Relaxed structures: P4mm BaTiO3(100) on C2/m Gd3BiO3(100)

3 cells of BaTiO3(100) on 1 of Gd3BiO3(100), with [001] along [010]; the film is strained by −1.1% and −2.6% in the plane and +3.3% along its normal. The learned potential PET-MAD placed the film on the substrate, for up to three pairs of terminations. DFT then relaxed up to 6 Å on each side of the interface, with the rest of the substrate held and the rest of the film rigid, and the same atoms of each slab alone.

The interface (15 Ba, 8 Bi, 24 Gd, 69 O and 15 Ti atoms), relaxed in r2SCAN+rVV10:
131
Lattice="3.9347 0 0 0 11.7942 0 0 0 56" pbc="T T F"
O 3.933 2.961 7.094
Bi 1.965 8.061 7.31
Gd 3.932 5.14 7.719
Gd 3.93 10.626 7.774
Gd 1.966 2.316 7.901
O 1.965 11.754 8.051
O 1.966 4.477 8.423
O 3.933 5.829 9.819
O 3.934 10.346 9.976
Gd 3.931 7.993 10.127
Gd 1.964 11.494 10.463
Bi 0 2.198 10.588
Gd 1.966 5.072 10.609
O 1.966 7.558 11.193
O 1.967 11.376 12.66
Gd 1.967 2.103 13.335
Bi 0 4.946 13.318
Gd 1.967 7.511 13.426
Gd 0 10.92 13.7
O 0 8.603 13.789
O 0 1.306 14.124
O 1.967 2.689 15.529
O 1.967 7.186 15.864
Gd 1.967 4.869 15.952
Gd 0 8.278 16.227
Gd 0 1.891 16.318
Bi 1.967 10.843 16.335
O 0 4.413 16.993
O 0 8.219 18.453
Bi 1.967 1.788 19.111
Gd 0 10.74 19.128
Gd 0 4.353 19.219
Gd 1.967 7.762 19.494
O 1.967 5.445 19.582
O 1.967 9.942 19.917
O 0 11.325 21.322
Gd 0 1.711 21.745
O 0 4.028 21.657
Gd 1.967 5.12 22.02
Bi 0 7.685 22.128
Gd 1.967 10.528 22.111
O 1.967 1.255 22.786
O 1.965 5.138 24.208
O 0 2.302 24.434
Gd 1.968 1.335 24.932
Gd 3.933 4.428 25.094
Gd 1.961 7.345 25.149
Bi 3.933 10.394 25.092
O 3.928 6.551 25.824
O 1.957 7.543 27.408
Bi 1.974 3.663 27.466
Gd 1.958 9.844 27.921
Gd 3.921 6.852 28.154
O 3.925 9.057 28.373
O 1.977 0.176 28.77
Gd 0.015 1.666 29.109
O 2.022 5.887 30.283
O 0.026 3.717 30.42
O 1.988 9.717 30.498
O 1.99 1.955 30.554
Ti 1.977 3.921 30.595
O 0.053 7.66 30.628
O 0.016 0.012 30.688
Ti 1.983 11.592 30.67
Ti 1.925 7.753 30.798
O 1.98 3.959 32.451
O 1.982 7.75 32.581
O 1.978 11.695 32.619
Ba 0.014 1.901 32.703
Ba 0.005 5.787 32.687
Ba 0.008 9.769 32.691
O 1.974 1.919 34.645
O 0.006 3.866 34.659
O 1.972 5.823 34.663
O 0.001 7.778 34.658
O 1.972 9.74 34.657
O 0.003 11.722 34.681
Ti 1.987 3.847 34.822
Ti 1.997 7.774 34.824
Ti 1.995 11.704 34.774
O 1.975 3.863 36.653
O 1.975 7.795 36.653
O 1.975 11.726 36.653
Ba 0.027 1.872 36.789
Ba 0.027 5.803 36.789
Ba 0.027 9.735 36.789
O 1.963 1.928 38.763
O 3.923 3.898 38.764
O 1.963 5.86 38.763
O 3.923 7.829 38.764
O 1.963 9.791 38.763
O 3.923 11.761 38.764
Ti 2.023 3.802 38.917
Ti 2.023 7.734 38.917
Ti 2.023 11.665 38.917
O 1.975 3.863 40.76
O 1.975 7.795 40.76
O 1.975 11.726 40.76
Ba 0.027 1.872 40.897
Ba 0.027 5.803 40.897
Ba 0.027 9.735 40.897
O 1.963 1.928 42.87
O 3.923 3.898 42.872
O 1.963 5.86 42.87
O 3.923 7.829 42.872
O 1.963 9.791 42.87
O 3.923 11.761 42.872
Ti 2.023 3.802 43.025
Ti 2.023 7.734 43.025
Ti 2.023 11.665 43.025
Ba 0.028 1.875 44.937
O 1.985 3.854 44.911
Ba 0.028 5.807 44.937
O 1.985 7.785 44.911
Ba 0.028 9.738 44.937
O 1.985 11.716 44.911
O 1.989 1.885 46.998
O 0.023 3.849 46.999
O 1.989 5.816 46.998
O 0.023 7.78 46.999
O 1.989 9.747 46.998
O 0.023 11.711 46.999
Ti 1.983 3.845 47.054
Ti 1.983 7.776 47.054
Ti 1.983 11.707 47.054
Ba 0.021 1.881 48.921
O 1.987 3.848 48.936
Ba 0.021 5.813 48.921
O 1.987 7.78 48.936
Ba 0.021 9.744 48.921
O 1.987 11.711 48.936

The strained slab of P4mm BaTiO3(100) alone (15 Ba, 45 O and 15 Ti atoms), relaxed in r2SCAN+rVV10:
75
Lattice="3.9347 0 0 0 11.7942 0 0 0 32" pbc="T T F"
O 1.922 1.806 6.825
O 3.877 3.786 6.834
O 1.922 5.737 6.825
O 3.877 7.717 6.834
O 1.922 9.668 6.825
O 3.877 11.649 6.834
Ti 2.005 3.864 6.986
Ti 2.004 7.795 6.986
Ti 2.004 11.727 6.986
O 1.955 3.815 8.828
O 1.955 7.747 8.828
O 1.955 11.678 8.827
Ba 0.008 1.87 8.862
Ba 0.008 5.801 8.862
Ba 0.008 9.732 8.862
O 1.95 1.842 10.892
O 3.911 3.814 10.899
O 1.95 5.773 10.892
O 3.911 7.745 10.899
O 1.95 9.705 10.892
O 3.911 11.677 10.899
Ti 2.008 3.86 10.986
Ti 2.008 7.791 10.986
Ti 2.008 11.723 10.986
O 1.965 3.841 12.864
O 1.965 7.772 12.864
O 1.965 11.704 12.864
Ba 0.017 1.85 13
Ba 0.017 5.781 13
Ba 0.017 9.712 13
O 1.953 1.906 14.974
O 3.913 3.875 14.975
O 1.953 5.837 14.974
O 3.913 7.807 14.975
O 1.953 9.769 14.974
O 3.913 11.738 14.975
Ti 2.013 3.78 15.128
Ti 2.013 7.711 15.128
Ti 2.013 11.643 15.128
O 1.965 3.841 16.971
O 1.965 7.772 16.971
O 1.965 11.704 16.971
Ba 0.017 1.85 17.107
Ba 0.017 5.781 17.107
Ba 0.017 9.712 17.107
O 1.953 1.906 19.081
O 3.913 3.875 19.082
O 1.953 5.837 19.081
O 3.913 7.807 19.082
O 1.953 9.769 19.081
O 3.913 11.738 19.082
Ti 2.013 3.78 19.235
Ti 2.013 7.711 19.235
Ti 2.013 11.643 19.235
Ba 0.018 1.853 21.147
O 1.975 3.831 21.122
Ba 0.018 5.784 21.147
O 1.975 7.763 21.122
Ba 0.018 9.716 21.147
O 1.975 11.694 21.122
O 1.979 1.862 23.209
O 0.013 3.826 23.21
O 1.979 5.793 23.209
O 0.013 7.758 23.21
O 1.979 9.725 23.209
O 0.013 11.689 23.21
Ti 1.973 3.822 23.265
Ti 1.973 7.754 23.265
Ti 1.973 11.685 23.265
Ba 0.011 1.859 25.131
O 1.977 3.826 25.146
Ba 0.011 5.79 25.131
O 1.977 7.757 25.146
Ba 0.011 9.722 25.131
O 1.977 11.689 25.146

The interface (15 Ba, 8 Bi, 24 Gd, 69 O and 15 Ti atoms), relaxed in r2SCAN+rVV10:
131
Lattice="3.9347 0 0 0 11.7942 0 0 0 56" pbc="T T F"
O 3.933 2.961 6.86
Bi 1.965 8.061 7.075
Gd 3.932 5.14 7.484
Gd 3.93 10.626 7.54
Gd 1.966 2.316 7.667
O 1.965 11.754 7.817
O 1.966 4.477 8.189
O 3.933 5.829 9.585
O 3.934 10.346 9.741
Gd 3.931 7.993 9.893
Gd 1.964 11.494 10.228
Bi 0 2.198 10.354
Gd 1.966 5.072 10.375
O 1.966 7.558 10.958
O 1.967 11.376 12.425
Gd 1.967 2.103 13.101
Bi 0 4.946 13.084
Gd 1.967 7.511 13.192
Gd 0 10.92 13.466
O 0 8.603 13.555
O 0 1.306 13.89
O 1.967 2.689 15.295
O 1.967 7.186 15.63
Gd 1.967 4.869 15.718
Gd 0 8.278 15.993
Gd 0 1.891 16.084
Bi 1.967 10.843 16.101
O 0 4.413 16.759
O 0 8.219 18.219
Bi 1.967 1.788 18.877
Gd 0 10.74 18.894
Gd 0 4.353 18.985
O 1.967 5.445 19.348
Gd 1.967 7.762 19.259
O 1.967 9.942 19.683
O 0 11.325 21.088
O 0 4.028 21.422
Gd 0 1.711 21.511
Gd 1.967 5.12 21.786
Bi 0 7.685 21.894
Gd 1.967 10.528 21.877
O 1.967 1.255 22.552
O 1.967 5.107 23.95
Bi 0 10.354 24.683
Gd 1.967 7.465 24.808
Gd 1.967 1.205 24.858
O 0 2.255 24.939
Gd 0 4.536 24.9
O 0 6.69 25.488
O 1.967 7.99 27.025
O 1.968 0.773 27.389
Bi 1.967 4.423 27.404
Gd 1.967 10.206 27.359
Gd 0 7.241 27.828
Gd 0.001 1.95 27.873
O 3.934 9.573 28.281
O 0.002 2.242 29.956
O 0.003 6.775 30.059
Ba 1.971 4.7 30.729
Ba 1.972 8.618 30.786
Ba 1.971 0.687 30.885
O 0.003 10.599 31.043
O 0.004 4.655 32.635
O 1.972 2.729 32.709
O 1.972 6.609 32.693
O 0.004 8.518 32.805
O 0.004 0.814 32.867
Ti 0.008 10.525 32.855
O 1.97 10.54 32.927
Ti 0.005 2.681 33.023
Ti 0.005 6.623 32.966
O 0.003 2.762 34.815
O 0.004 6.567 34.772
Ba 1.977 4.662 34.938
Ba 1.978 8.647 34.945
O 0.001 10.55 34.92
Ba 1.978 0.635 34.954
O 3.925 0.754 36.92
O 1.951 2.723 36.921
O 3.925 4.685 36.92
O 1.951 6.655 36.921
O 3.925 8.617 36.92
O 1.951 10.586 36.921
Ti 0.051 2.628 37.074
Ti 0.051 6.559 37.074
Ti 0.051 10.491 37.074
O 0.003 2.689 38.917
O 0.003 6.62 38.917
O 0.003 10.552 38.917
Ba 1.989 0.697 39.054
Ba 1.989 4.629 39.054
Ba 1.989 8.56 39.054
O 3.925 0.754 41.027
O 1.951 2.723 41.029
O 3.925 4.685 41.027
O 1.951 6.655 41.029
O 3.925 8.617 41.027
O 1.951 10.586 41.029
Ti 0.051 2.628 41.182
Ti 0.051 6.559 41.182
Ti 0.051 10.491 41.182
O 0.003 2.689 43.024
O 0.003 6.62 43.024
O 0.003 10.552 43.024
Ba 1.989 0.697 43.161
Ba 1.989 4.629 43.161
Ba 1.989 8.56 43.161
O 0.01 0.724 45.108
O 1.973 2.683 45.108
O 0.01 4.655 45.108
O 1.973 6.615 45.108
O 0.01 8.587 45.108
O 1.973 10.546 45.108
Ti 0.019 2.659 45.164
Ti 0.019 6.59 45.164
Ti 0.019 10.521 45.164
O 0.005 2.684 47.12
O 0.005 6.615 47.12
O 0.005 10.546 47.12
Ba 1.991 0.699 47.196
Ba 1.991 4.63 47.196
Ba 1.991 8.562 47.196
Ti 0.087 2.603 49.045
Ti 0.087 6.535 49.045
Ti 0.087 10.466 49.045
O 3.899 0.786 49.156
O 1.903 2.723 49.154
O 3.899 4.717 49.156
O 1.903 6.655 49.154
O 3.899 8.649 49.156
O 1.903 10.586 49.154

The strained slab of P4mm BaTiO3(100) alone (15 Ba, 45 O and 15 Ti atoms), relaxed in r2SCAN+rVV10:
75
Lattice="3.9347 0 0 0 11.7942 0 0 0 32" pbc="T T F"
Ba 1.966 0.723 6.927
O 3.928 2.684 6.903
Ba 1.965 4.655 6.927
O 3.928 6.615 6.903
Ba 1.964 8.587 6.927
O 3.928 10.547 6.903
O 3.929 0.718 8.838
O 1.961 2.684 8.837
O 3.929 4.649 8.838
O 1.96 6.615 8.837
O 3.929 8.581 8.838
O 1.96 10.547 8.837
Ti 0 2.69 8.857
Ti 0.001 6.622 8.857
Ti 0.002 10.553 8.857
Ba 1.969 0.716 10.899
O 3.926 2.688 10.855
Ba 1.969 4.647 10.9
O 3.926 6.62 10.855
Ba 1.97 8.578 10.899
O 3.926 10.551 10.854
O 3.915 0.75 12.861
O 1.941 2.72 12.862
O 3.915 4.681 12.861
O 1.941 6.651 12.862
O 3.915 8.613 12.861
O 1.941 10.582 12.862
Ti 0.041 2.624 13.015
Ti 0.041 6.555 13.015
Ti 0.041 10.487 13.015
O 3.927 2.685 14.858
O 3.927 6.616 14.858
O 3.927 10.548 14.858
Ba 1.979 0.694 14.994
Ba 1.979 4.625 14.994
Ba 1.979 8.556 14.994
O 3.915 0.75 16.968
O 1.941 2.72 16.969
O 3.915 4.681 16.968
O 1.941 6.651 16.969
O 3.915 8.613 16.968
O 1.941 10.582 16.969
Ti 0.041 2.624 17.122
Ti 0.041 6.555 17.122
Ti 0.041 10.487 17.122
O 3.927 2.685 18.965
O 3.927 6.616 18.965
O 3.927 10.548 18.965
Ba 1.979 0.694 19.101
Ba 1.979 4.625 19.101
Ba 1.979 8.556 19.101
O 0 0.72 21.048
O 1.963 2.679 21.049
O 0 4.652 21.048
O 1.963 6.611 21.049
O 0 8.583 21.048
O 1.963 10.542 21.049
Ti 0.009 2.655 21.104
Ti 0.009 6.586 21.104
Ti 0.009 10.517 21.104
Ba 1.98 0.695 23.136
O 3.929 2.68 23.061
Ba 1.98 4.626 23.136
O 3.929 6.611 23.061
Ba 1.98 8.558 23.136
O 3.929 10.543 23.061
Ti 0.076 2.599 24.985
Ti 0.076 6.531 24.985
Ti 0.076 10.462 24.985
O 3.888 0.782 25.096
O 1.892 2.719 25.095
O 3.888 4.713 25.096
O 1.892 6.651 25.095
O 3.888 8.645 25.096
O 1.892 10.582 25.095
